Relaxed point defects in Zr2V2C3 (C2/m)

Each is one defect in a periodic cell, named by the atoms that it adds and removes. Nearby atoms may have rearranged, and its site needn't be the most stable one. Unless it was free, the lattice is the bulk crystal's, which may come from another functional.

One interstitial C atom (C31V20Zr20), relaxed in r2SCAN with the lattice free:
71
Lattice="3.7679 7.9416 5.0251 -3.7679 7.9416 -5.0251 -3.3595 0 10.0693" pbc="T T T"
V -2.694 7.932 -3.318
C -2.284 4.737 -1.34
C -2.284 7.969 -1.34
C -2.3 11.119 -1.335
Zr -3.928 6.353 -0.826
Zr -3.957 9.532 -0.812
C -5.436 7.943 -0.007
C -0.01 12.704 0.001
C -0.027 6.353 0.107
Zr -1.5 4.764 0.795
Zr -1.5 7.942 0.795
Zr -1.49 11.115 0.806
C -3.15 6.353 1.318
C -3.147 9.528 1.329
V 1.087 3.176 1.693
V 1.101 6.353 1.696
V -4.373 7.946 1.704
V 1.087 9.53 1.693
V 1.074 12.715 1.707
V -2.766 3.176 3.326
V -2.78 6.353 3.323
V -2.766 9.53 3.326
V -2.753 12.715 3.312
C -3.998 4.768 3.697
C 1.471 6.353 3.701
C -3.998 7.937 3.697
C 1.468 9.528 3.69
C -3.985 11.12 3.701
Zr -0.178 4.764 4.224
Zr -5.653 6.353 4.215
Zr -0.178 7.942 4.224
Zr -5.637 9.532 4.225
Zr -0.189 11.115 4.213
C -1.652 6.353 4.912
C -1.687 3.181 5.026
C 3.758 7.943 5.026
C -1.687 9.524 5.026
C -1.669 12.704 5.018
Zr 2.249 6.353 5.845
Zr 2.278 9.532 5.831
Zr -3.169 11.115 5.838
Zr -3.168 4.792 5.859
Zr -3.168 7.913 5.859
C -4.925 6.353 6.321
C 0.605 4.737 6.359
C 0.605 7.969 6.359
C -4.821 9.527 6.362
C 0.621 11.119 6.354
V -0.604 3.157 6.74
V -0.604 9.549 6.74
V -0.605 12.701 6.729
V -0.681 6.353 6.761
C -2.519 6.353 7.544
V -4.434 3.157 8.349
V -4.357 6.353 8.328
V 1.015 7.932 8.337
V -4.434 9.549 8.349
V -4.433 12.701 8.36
C -0.217 9.527 8.727
C -0.113 6.353 8.767
Zr -1.87 4.792 9.23
Zr -1.87 7.913 9.23
Zr -1.869 11.115 9.251
C -3.351 3.181 10.063
C -3.351 9.524 10.063
Zr 0.615 6.353 10.874
Zr 0.599 9.532 10.863
C -1.04 4.768 11.392
C -1.04 7.937 11.392
C -1.053 11.12 11.387
V -0.665 7.946 13.385
